Relaxed point defects in Pb4Zr3TiO12 (I4mm)

Each is one defect in a periodic cell, named by the atoms that it adds and removes. Nearby atoms may have rearranged, and its site needn't be the most stable one. Unless it was free, the lattice is the bulk crystal's, which may come from another functional.

Bi in place of one Pb atom (BiO48Pb15Ti4Zr12, charge +1), loosely relaxed in r2SCAN:
80
Lattice="-8.1478 8.1478 0 8.1478 8.1478 0 0 8.1478 -8.5596" pbc="T T T"
Pb 2.052 18.284 -8.558
Pb -1.844 10.204 -8.503
Pb -5.981 14.431 -8.473
Pb 2.142 14.524 -8.421
Pb -1.724 14.585 -8.358
Pb -1.764 18.377 -8.43
Pb -1.687 22.445 -8.382
O -0.056 8.124 -8.063
O -0.091 12.094 -8.142
O -4.115 16.083 -8.116
O 4 16.116 -8.115
O -0.147 20.363 -8.089
O -4.078 12.339 -8.026
O 4.088 12.384 -7.983
O -0.133 16.277 -8.012
Zr 0.056 12.227 -6.152
Ti -4.035 12.252 -6.244
Ti 4.099 12.261 -6.21
Zr 0.031 8.164 -6.073
Zr 4.095 16.346 -6.114
Zr -4.053 16.352 -6.127
Zr 0.086 20.377 -6.08
Zr 0.025 16.33 -5.984
O 2.047 7.953 -5.864
O -4.144 10.265 -5.946
O 4.015 10.26 -5.936
O -6.034 12.239 -5.859
O 2.109 12.271 -5.85
O 2.044 16.089 -5.891
O -0.219 6.098 -5.838
O -0.067 10.192 -5.804
O -2.135 12.161 -5.836
O 5.995 12.208 -5.78
O -0.168 14.229 -5.833
O -2.069 16.172 -5.78
O -0.199 18.349 -5.847
O -2.049 8.153 -5.728
O -4.054 14.146 -5.74
O 4.11 14.187 -5.71
Pb -1.968 10.345 -4.252
Pb -2.05 14.199 -4.306
Pb 6.122 14.246 -4.287
Pb -5.775 10.411 -4.151
Pb 2.287 10.381 -4.196
Pb 6.115 10.458 -4.201
Pb 2.238 14.228 -4.234
Pb -5.861 14.33 -4.192
O -0.056 12.174 -3.85
O -0.086 4.024 -3.838
O 3.933 8.145 -3.828
O -4.185 8.282 -3.832
O 3.975 12.058 -3.761
O 0.048 8.125 -3.707
O -4.141 12.041 -3.716
O 0.011 16.241 -3.724
Zr -3.981 8.146 -1.852
Ti 0.046 8.177 -1.936
Zr 0.029 12.228 -1.87
Ti -0.051 16.231 -1.946
Zr -0.017 4.167 -1.838
Zr 4.13 8.144 -1.832
Zr 4.091 12.229 -1.761
O -4.328 6.117 -1.701
O 3.767 6.098 -1.653
Zr -4.043 12.232 -1.72
O -2.029 3.86 -1.609
O -1.963 8.098 -1.585
O 6.192 8.106 -1.622
O 0.035 14.326 -1.557
O 0.023 1.919 -1.485
O 1.995 3.774 -1.488
O 0.018 6.188 -1.544
O -6.195 8.239 -1.478
O 1.935 8.212 -1.477
O -0.064 10.106 -1.537
O 2.017 12.059 -1.488
O -2.034 12.192 -1.508
O 3.998 10.142 -1.4
O -4.203 10.148 -1.313
Bi -6.246 10.067 -0.237

Bi in place of one Pb atom (BiO48Pb15Ti4Zr12, charge -1), loosely relaxed in r2SCAN:
80
Lattice="-8.1478 8.1478 0 8.1478 8.1478 0 0 8.1478 -8.5596" pbc="T T T"
Pb -1.874 14.335 -8.454
Pb 1.804 14.307 -8.549
Pb 6.159 18.004 -8.455
Pb -1.915 18.231 -8.546
Pb 1.782 18.217 -8.509
Pb -2.043 22.377 -8.549
Bi 1.931 9.791 -8.254
O -3.854 15.908 -8.181
O 0.066 8.359 -8.051
O -0.029 12.474 -8.13
O 4.19 16.329 -8.092
O 0.036 20.197 -8.09
O -4.072 12.342 -8.029
O 0.034 16.372 -8.016
O 4.086 12.266 -7.946
Zr -4.196 16.328 -6.254
Ti 4.111 12.236 -6.164
Ti -4.059 12.251 -6.249
Zr -0.026 12.229 -6.125
Zr 4.125 16.257 -6.097
Zr 0.017 20.346 -6.108
Zr 0.035 8.138 -6.003
O 0.39 10.209 -5.956
Zr -0.009 16.291 -6.023
O -0.165 6.102 -5.879
O -2.003 8.453 -5.89
O -4.155 10.302 -5.856
O -2.087 12.108 -5.891
O 4.087 10.236 -5.811
O 6.051 12.179 -5.808
O -6.032 12.293 -5.835
O 2.168 12.292 -5.811
O -3.998 14.142 -5.783
O 0.079 14.247 -5.794
O 4.15 14.214 -5.804
O -2.077 16.296 -5.811
O 2.076 16.317 -5.742
O 0.06 18.334 -5.685
O 2.054 7.845 -5.577
Pb -5.958 10.207 -4.276
Pb 2.087 10.396 -4.262
Pb 2.139 14.156 -4.274
Pb 5.941 10.139 -4.205
Pb -2.313 10.318 -4.217
Pb -6.02 14.066 -4.159
Pb -2.279 14.363 -4.223
Pb 6.215 13.93 -4.104
O 0.117 12.139 -3.854
O -0.07 4.251 -3.782
O 4.249 8.064 -3.789
O -0.051 8.16 -3.763
O -4.055 8.384 -3.818
O 4.098 12.166 -3.79
O -4.035 12.092 -3.695
O -0.029 16.172 -3.698
Ti -0.016 8.138 -1.985
Zr 0.017 12.216 -1.867
Ti -0.029 16.292 -1.926
Zr 0.016 3.946 -1.75
Zr -4.049 8.137 -1.826
Zr 4.049 8.128 -1.801
O 7.83 10.09 -1.814
Zr 4.116 12.192 -1.798
O 2.011 4.412 -1.675
O -4.422 6.115 -1.739
Zr -4.128 12.169 -1.699
O -2.019 4.426 -1.607
O 0.03 6.291 -1.551
O -1.969 8.15 -1.61
O 1.988 8.209 -1.604
O 4.352 10.157 -1.569
O 4.209 6.094 -1.482
O 6.227 7.988 -1.46
O -6.212 8.306 -1.462
O -0.03 10.089 -1.537
O 2.046 12.036 -1.503
O -2.012 12.181 -1.466
O 0.11 14.285 -1.524
O -4.116 10.144 -1.291
Pb 2.03 14.274 -0.037

Bi in place of one Pb atom (BiO48Pb15Ti4Zr12, atomic moments summing to 0.8 μB), loosely relaxed in r2SCAN:
80
Lattice="-8.1478 8.1478 0 8.1478 8.1478 0 0 8.1478 -8.5596" pbc="T T T"
Pb 2.045 22.381 -8.557
Pb 6.071 14.218 -8.531
Pb -1.896 14.324 -8.505
Pb 1.844 14.26 -8.549
Pb 6.112 18.04 -8.455
Pb -1.919 18.246 -8.541
Pb 1.794 18.197 -8.509
Bi -6.257 17.951 -8.394
O 0.024 12.363 -8.13
O -4.001 16.071 -8.129
O 4.163 16.335 -8.097
O 0.041 20.194 -8.096
O 0.137 8.397 -8.033
O -4.082 12.314 -8.011
O 4.069 12.268 -7.964
O 0.048 16.401 -8.028
Ti -4.061 12.233 -6.232
Ti 4.097 12.22 -6.186
Zr -4.107 16.283 -6.156
Zr -0.025 12.221 -6.124
Zr 4.111 16.247 -6.103
Zr 0.015 20.346 -6.115
Zr 0.015 8.141 -5.99
Zr 0.013 16.291 -6.042
O -0.138 6.104 -5.885
O -2.014 8.448 -5.908
O 0.34 10.211 -5.875
O -4.15 10.299 -5.852
O -2.087 12.126 -5.88
O 4.053 10.227 -5.834
O 6.045 12.159 -5.834
O -6.033 12.3 -5.824
O 2.164 12.294 -5.803
O -3.99 14.149 -5.771
O 0.066 14.248 -5.804
O 4.16 14.204 -5.828
O -2.043 16.301 -5.793
O 2.068 7.932 -5.655
O 2.076 16.317 -5.725
O 0.064 18.334 -5.675
Pb -5.971 10.198 -4.272
Pb 2.088 10.356 -4.277
Pb 2.105 14.116 -4.263
Pb 5.984 10.161 -4.218
Pb -2.296 10.291 -4.23
Pb 6.135 13.932 -4.15
Pb -6.029 14.1 -4.208
Pb -2.212 14.265 -4.22
O -0.102 4.234 -3.808
O 4.234 8.064 -3.803
O -4.032 8.361 -3.824
O 0.103 12.212 -3.84
O 4.132 12.198 -3.791
O -0.047 8.132 -3.747
O -4.014 12.133 -3.732
O -0.048 16.182 -3.685
Ti -0.003 8.135 -1.968
Zr 0.018 12.223 -1.856
Ti -0.043 16.27 -1.918
Zr -0.011 3.982 -1.8
Zr -4.04 8.14 -1.84
Zr 4.049 8.129 -1.818
Zr 4.105 12.188 -1.799
O -0.223 1.956 -1.736
Zr -4.111 12.179 -1.745
O 2.01 4.339 -1.649
O -2.027 4.403 -1.565
O -4.332 6.124 -1.645
O -1.972 8.131 -1.562
O 1.982 8.193 -1.615
O -0.03 10.091 -1.563
O 4.336 10.159 -1.569
O 4.186 6.1 -1.477
O 0.02 6.268 -1.511
O -6.2 8.309 -1.48
O 2.049 12.091 -1.503
O -2.014 12.205 -1.458
O 0.109 14.304 -1.503
O 6.224 8.015 -1.448
O -4.124 10.158 -1.336

Bi in place of one Pb atom (BiO48Pb15Ti4Zr12, charge +1), loosely relaxed in HSE06:
80
Lattice="-8.1478 8.1478 0 8.1478 8.1478 0 0 8.1478 -8.5596" pbc="T T T"
Pb -1.781 10.211 -8.498
Pb -5.976 14.483 -8.469
Pb 2.136 14.555 -8.455
Pb -1.745 14.595 -8.391
Pb -1.692 18.384 -8.424
Pb -1.633 22.535 -8.359
O -0.065 12.079 -8.13
O -4.117 16.128 -8.103
O 3.967 16.158 -8.112
O -0.15 20.348 -8.084
O -0.095 8.087 -8.02
O -4.084 12.283 -7.999
O 4.044 12.277 -8
O -0.152 16.259 -7.986
Ti 4.086 12.233 -6.251
Ti -4.054 12.244 -6.249
Zr 0.064 12.219 -6.143
Zr 4.088 16.344 -6.119
Zr -4.061 16.351 -6.117
Zr 0.091 20.377 -6.082
Zr 0.029 8.162 -6.029
Zr 0.018 16.319 -5.981
O -0.252 6.084 -5.858
O 2.043 7.921 -5.869
O -4.126 10.262 -5.893
O 3.991 10.254 -5.889
O -6.03 12.231 -5.868
O 2.039 16.11 -5.853
O -0.162 18.345 -5.855
O -0.085 10.186 -5.832
O -2.132 12.17 -5.821
O 5.976 12.179 -5.81
O 2.111 12.256 -5.837
O -4.045 14.148 -5.762
O -0.17 14.225 -5.827
O 4.098 14.172 -5.78
O -2.066 8.129 -5.739
O -2.076 16.21 -5.742
Pb -1.988 10.385 -4.275
Pb -2.037 14.186 -4.331
Pb 6.085 14.219 -4.335
Pb -5.773 10.424 -4.161
Pb 2.31 10.443 -4.174
Pb 6.134 10.457 -4.229
Pb 2.291 14.256 -4.249
Pb -5.79 14.35 -4.173
O -0.122 4.008 -3.836
O 3.914 8.099 -3.813
O -4.194 8.187 -3.821
O -0.047 12.152 -3.842
O 0.036 8.144 -3.71
O -4.16 12.067 -3.704
O 3.985 12.1 -3.731
O 0.004 16.249 -3.701
Ti 0.034 8.17 -1.964
Ti -0.036 16.233 -1.955
Zr 0.024 12.24 -1.87
Zr -0.025 4.183 -1.847
Zr -3.979 8.141 -1.848
Zr 4.147 8.145 -1.824
Zr -4.029 12.238 -1.717
Zr 4.093 12.227 -1.745
O -2.026 3.888 -1.566
O -4.281 6.121 -1.619
O 3.818 6.1 -1.615
O -0.011 6.194 -1.567
O -1.958 8.116 -1.587
O 6.192 8.127 -1.607
O -2.03 12.127 -1.554
O 0.014 14.323 -1.559
O 0.044 1.914 -1.486
O 1.98 3.815 -1.501
O -6.213 8.219 -1.457
O 1.923 8.17 -1.489
O -0.026 10.1 -1.512
O 3.973 10.144 -1.457
O 2.015 12.075 -1.487
O -4.277 10.139 -1.41
Bi -6.227 10.116 -0.261
Pb 2.053 10.149 -0.029

Bi in place of one Pb atom (BiO48Pb15Ti4Zr12, atomic moments summing to 0.9 μB), loosely relaxed in HSE06:
80
Lattice="-8.1478 8.1478 0 8.1478 8.1478 0 0 8.1478 -8.5596" pbc="T T T"
Pb -1.808 10.163 -8.549
Pb -6.053 14.489 -8.502
Pb 2.116 14.531 -8.451
Pb 6.444 14.505 -8.448
Pb -1.746 14.59 -8.371
Pb -1.706 18.358 -8.431
O -0.021 12.117 -8.128
O -4.017 16.102 -8.11
O 4.011 16.126 -8.106
O -0.081 20.222 -8.094
O -0.125 8.122 -8.021
O -4.1 12.313 -7.999
O 4.019 12.32 -7.992
O -0.191 16.283 -7.999
Ti -4.042 12.248 -6.25
Zr 0.061 12.224 -6.152
Ti 4.083 12.241 -6.244
Zr 4.092 16.345 -6.121
Zr -4.062 16.353 -6.134
Zr 0.083 20.379 -6.107
Zr 0.031 8.164 -6.022
Zr 0.031 16.319 -5.969
O -0.258 6.084 -5.875
O 2.045 7.879 -5.935
O -4.184 10.255 -5.919
O 3.947 10.258 -5.923
O -0.269 14.224 -5.913
O 2.046 16.037 -5.93
O -0.034 10.187 -5.812
O -2.139 12.111 -5.849
O 5.985 12.14 -5.824
O -6.033 12.267 -5.841
O 2.106 12.297 -5.82
O -0.109 18.346 -5.821
O -2.061 8.154 -5.723
O -4.002 14.149 -5.742
O 4.137 14.169 -5.742
O -2.081 16.274 -5.721
Pb -1.976 10.414 -4.252
Pb -1.996 14.245 -4.317
Pb 6.103 14.204 -4.337
Pb -5.787 10.435 -4.168
Pb 6.16 10.425 -4.236
Pb 2.307 10.454 -4.182
Pb -5.796 14.319 -4.199
Pb 2.305 14.297 -4.212
O -0.124 4.031 -3.836
O 3.882 8.143 -3.831
O -4.242 8.199 -3.82
O -0.098 12.18 -3.846
O 0.037 16.177 -3.824
O 0.083 8.114 -3.724
O -4.139 12.044 -3.71
O 4.001 12.069 -3.73
Ti 0.033 8.164 -1.971
Ti 0.004 16.257 -2.002
Zr 0.014 12.239 -1.854
Zr -0.024 4.183 -1.843
Zr -3.979 8.148 -1.834
Zr 4.109 8.154 -1.836
O -4.337 6.119 -1.674
O 3.789 6.097 -1.651
Zr -4.023 12.24 -1.721
Zr 4.092 12.231 -1.742
O -2.028 3.926 -1.567
O -1.956 8.074 -1.637
O 6.112 8.077 -1.57
O 0.048 1.987 -1.474
O 2.001 3.825 -1.523
O 0.032 6.198 -1.549
O 1.919 8.193 -1.46
O -0.058 10.069 -1.548
O 2.018 12.008 -1.53
O -2.034 12.111 -1.54
O 0.045 14.244 -1.482
O -6.146 8.254 -1.395
O -4.234 10.153 -1.38
O 4.01 10.151 -1.421
Bi -6.234 10.151 -0.256
Pb 2.02 10.162 -0.018

Bi in place of one Pb atom (BiO48Pb15Ti4Zr12, charge -1), relaxed in HSE06:
80
Lattice="-8.1478 8.1478 0 8.1478 8.1478 0 0 8.1478 -8.5596" pbc="T T T"
Pb -1.891 18.23 -8.558
Pb -1.855 14.345 -8.478
Pb 6.178 17.99 -8.463
Pb 1.79 18.224 -8.524
Bi 1.923 9.783 -8.246
O -3.848 15.916 -8.175
O -0.037 12.47 -8.13
O 4.199 16.329 -8.089
O 0.031 20.196 -8.084
O 0.069 8.35 -8.028
O -4.075 12.335 -8.016
O 0.027 16.376 -8
O 4.088 12.261 -7.935
Ti -4.057 12.251 -6.266
Zr -4.196 16.325 -6.266
Ti 4.107 12.238 -6.184
Zr -0.03 12.235 -6.13
Zr 4.127 16.261 -6.103
Zr 0.013 20.344 -6.114
Zr 0.033 8.131 -5.999
Zr -0.003 16.293 -6.022
O -0.169 6.094 -5.871
O -2.003 8.44 -5.873
O 0.371 10.211 -5.936
O -2.087 12.115 -5.895
O 4.08 10.234 -5.813
O -4.144 10.307 -5.848
O 6.041 12.177 -5.798
O -6.034 12.292 -5.827
O 2.165 12.283 -5.804
O -3.999 14.134 -5.777
O 0.076 14.248 -5.793
O 4.13 14.212 -5.808
O -2.078 16.291 -5.802
O 2.077 16.324 -5.745
O 0.046 18.335 -5.688
O 2.056 7.833 -5.595
Pb -5.94 10.208 -4.288
Pb 2.095 10.404 -4.273
Pb 2.152 14.149 -4.289
Pb 5.927 10.153 -4.227
Pb -2.307 10.327 -4.235
Pb -6 14.061 -4.183
Pb -2.286 14.379 -4.23
Pb 6.213 13.916 -4.113
O -0.078 4.248 -3.779
O 4.241 8.056 -3.778
O -4.062 8.385 -3.806
O 0.11 12.144 -3.85
O 4.089 12.165 -3.777
O -0.04 8.151 -3.749
O -4.036 12.086 -3.677
O -0.025 16.182 -3.683
Ti -0.014 8.136 -1.998
Zr 0.014 12.217 -1.875
Ti -0.021 16.301 -1.94
Zr 0.006 3.951 -1.763
Zr -4.044 8.141 -1.82
Zr 4.051 8.131 -1.801
O 7.837 10.092 -1.807
Zr 4.109 12.196 -1.798
O 2.007 4.391 -1.658
O -4.413 6.12 -1.731
Zr -4.128 12.17 -1.7
O -2.027 4.42 -1.599
O -1.965 8.151 -1.608
O 1.992 8.203 -1.595
O 4.332 10.158 -1.566
O 4.211 6.097 -1.467
O 0.035 6.297 -1.541
O 6.233 8.002 -1.462
O -0.023 10.086 -1.537
O 2.037 12.046 -1.498
O -2.015 12.186 -1.464
O 0.098 14.286 -1.523
O -6.221 8.293 -1.45
O -4.117 10.147 -1.294
Pb 2.031 14.294 -0.052
Pb 1.808 6.151 -0.004
Pb -2.023 14.237 -0.01
